Relaxed structures: Fm-3m NaBr(110) on I-42d CuGaS2(110)

3 cells of NaBr(110) on 2 of CuGaS2(110), with [1-1-2] along [1-10]; the film is strained by +4.0% and +2.5% in the plane and −2.2% along its normal. The learned potential PET-MAD placed the film on the substrate, for up to three pairs of terminations. DFT then relaxed up to 6 Å on each side of the interface, with the rest of the substrate held and the rest of the film rigid, and the same atoms of each slab alone.

The interface (27 Br, 24 Cu, 24 Ga, 27 Na and 48 S atoms), relaxed in r2SCAN+rVV10:
150
Lattice="4.3727 6.0972 0 -8.5019 6.0972 0 0 0 53.76" pbc="T T F"
S -3.189 2.337 6.96
S -5.254 8.434 6.96
S -7.486 5.406 7.284
S -1.048 5.406 7.284
Cu -1.369 3.237 7.813
Ga -5.573 6.471 7.804
Ga 0.864 6.471 7.804
Cu -3.434 9.334 7.813
Cu -6.149 8.968 8.981
Cu 0.289 8.968 8.981
S 0.088 2.283 9.192
S -4.242 5.25 9.159
S 2.195 5.25 9.159
Ga -2.126 6.092 9.156
Ga 4.312 6.092 9.156
S -1.976 8.38 9.192
S -3.174 2.287 11.025
Ga -1.013 3.061 11.036
S -7.455 5.346 11.043
S -1.018 5.346 11.043
Cu -5.294 6.093 11.021
Cu 1.143 6.093 11.021
S -5.239 8.384 11.025
Ga -3.078 9.158 11.036
Cu 0 0 12.912
S 0.029 2.285 12.913
Ga -4.251 3.049 12.912
Ga 2.186 3.049 12.912
S -4.22 5.337 12.91
S 2.218 5.337 12.91
Cu -2.065 6.097 12.912
S -2.035 8.382 12.913
S -3.187 2.288 14.789
Cu -1.032 3.049 14.787
S -1.003 5.334 14.786
Ga -5.283 6.097 14.787
Ga 1.154 6.097 14.787
S -5.252 8.385 14.789
Cu -3.097 9.146 14.787
S -3.067 11.431 14.786
Ga 0 0 16.663
S 0.031 2.288 16.661
Cu -4.251 3.049 16.663
Cu 2.186 3.049 16.663
S -4.221 5.334 16.665
S 2.216 5.334 16.665
Ga -2.065 6.097 16.663
S -2.033 8.385 16.661
Ga -1.032 3.049 18.539
S -7.438 5.337 18.541
S -1.001 5.337 18.541
Cu -5.283 6.097 18.539
Cu 1.154 6.097 18.539
S -5.254 8.382 18.537
S 1.183 8.382 18.537
Ga -3.097 9.146 18.539
Cu 0 0 20.415
S 0.029 2.285 20.416
Ga -4.251 3.049 20.415
Ga 2.186 3.049 20.415
S -4.22 5.337 20.413
S 2.218 5.337 20.413
Cu -2.065 6.097 20.415
S -2.035 8.382 20.416
S -3.187 2.288 22.292
Cu -1.032 3.049 22.291
S -1.003 5.334 22.289
Ga -5.283 6.097 22.291
Ga 1.154 6.097 22.291
S -5.252 8.385 22.292
Cu -3.097 9.146 22.291
S -3.067 11.431 22.289
S 0.037 2.287 24.149
Ga -2.066 6.111 24.146
S -2.05 8.393 24.144
S -4.223 5.347 24.186
S 2.227 5.331 24.174
Ga -8.487 6.099 24.165
Cu -6.301 9.133 24.206
Cu 0.098 9.159 24.159
Ga -1.075 3.035 26.011
S -7.356 5.329 26.024
S -0.962 5.325 25.991
Cu 1.21 6.12 26.078
S -5.26 8.361 26.11
S 1.14 8.404 26.05
Ga -3.095 9.133 26.051
Cu -5.147 6.066 26.175
Cu -2.518 6.163 27.328
Cu 4.017 6.24 27.373
Ga 1.989 3.191 27.791
S -0.09 2.302 27.91
Ga -4.312 3.132 27.897
S -2.038 8.311 27.874
S 2.117 5.377 28.023
S -4.359 5.352 28.209
Br -3.14 2.423 29.996
Na -6.475 5.699 30.207
Br -6.194 8.599 30.294
Na -2.684 6.456 30.374
Na 1.797 5.704 30.624
Br -2.472 9.183 31.04
Na -0.321 2.752 32.362
Br -0.426 5.688 32.382
Br 3.934 5.964 32.464
Br -4.55 5.874 32.555
Na -0.244 8.942 32.582
Na -4.559 8.901 32.738
Br -2.479 2.757 34.497
Br 1.737 2.811 34.529
Na -6.756 5.798 34.521
Na -2.456 5.834 34.572
Na 1.806 5.845 34.551
Br -2.4 8.863 34.725
Na -0.357 2.775 36.618
Br -4.608 5.824 36.618
Br -0.317 5.824 36.618
Br 3.975 5.824 36.618
Na -4.568 8.872 36.618
Na -0.276 8.872 36.618
Br -2.503 2.775 38.656
Br 1.788 2.775 38.656
Na -6.754 5.824 38.656
Na -2.463 5.824 38.656
Na 1.829 5.824 38.656
Br -2.422 8.872 38.656
Na -0.357 2.775 40.693
Br -4.608 5.824 40.693
Br -0.317 5.824 40.693
Br 3.975 5.824 40.693
Na -4.568 8.872 40.693
Na -0.276 8.872 40.693
Br -2.505 2.777 42.741
Br 1.786 2.777 42.741
Na -6.752 5.821 42.703
Na -2.461 5.821 42.703
Na 1.831 5.821 42.703
Br -2.424 8.875 42.741
Br -4.607 5.827 44.751
Br -0.316 5.827 44.751
Br 3.976 5.827 44.751
Na -0.359 2.787 44.869
Na -4.569 8.885 44.869
Na -0.277 8.885 44.869
Na -6.753 5.835 46.609
Na -2.461 5.835 46.609
Na 1.83 5.835 46.609
Br -2.507 2.783 46.817
Br 1.785 2.783 46.817
Br -2.425 8.88 46.817

The strained slab of Fm-3m NaBr(110) alone (27 Br and 27 Na atoms), relaxed in r2SCAN+rVV10:
54
Lattice="4.3727 6.0972 0 -8.5019 6.0972 0 0 0 30.24" pbc="T T F"
Br -2.502 2.782 6.956
Br 1.789 2.782 6.956
Br -2.421 8.879 6.956
Na -6.76 5.833 7.163
Na -2.469 5.833 7.163
Na 1.823 5.833 7.163
Na -0.357 2.783 8.907
Na -4.568 8.88 8.907
Na -0.276 8.88 8.907
Br -4.613 5.832 9.024
Br -0.321 5.832 9.024
Br 3.97 5.832 9.024
Br -2.505 2.784 11.036
Br 1.786 2.784 11.036
Br -2.424 8.881 11.036
Na -6.757 5.832 11.073
Na -2.466 5.832 11.073
Na 1.826 5.832 11.073
Na -0.36 2.786 13.085
Br -4.611 5.834 13.085
Br -0.319 5.834 13.085
Br 3.972 5.834 13.085
Na -4.57 8.883 13.085
Na -0.279 8.883 13.085
Br -2.506 2.786 15.122
Br 1.786 2.786 15.122
Na -6.757 5.834 15.122
Na -2.465 5.834 15.122
Na 1.827 5.834 15.122
Br -2.424 8.883 15.122
Na -0.36 2.786 17.16
Br -4.611 5.834 17.16
Br -0.319 5.834 17.16
Br 3.972 5.834 17.16
Na -4.57 8.883 17.16
Na -0.279 8.883 17.16
Br -2.507 2.788 19.208
Br 1.784 2.788 19.208
Na -6.755 5.832 19.169
Na -2.463 5.832 19.169
Na 1.829 5.832 19.169
Br -2.426 8.885 19.208
Br -4.61 5.838 21.217
Br -0.318 5.838 21.217
Br 3.973 5.838 21.217
Na -0.361 2.798 21.335
Na -4.571 8.895 21.335
Na -0.28 8.895 21.335
Na -6.755 5.846 23.076
Na -2.464 5.846 23.076
Na 1.828 5.846 23.076
Br -2.509 2.793 23.284
Br 1.782 2.793 23.284
Br -2.428 8.89 23.284
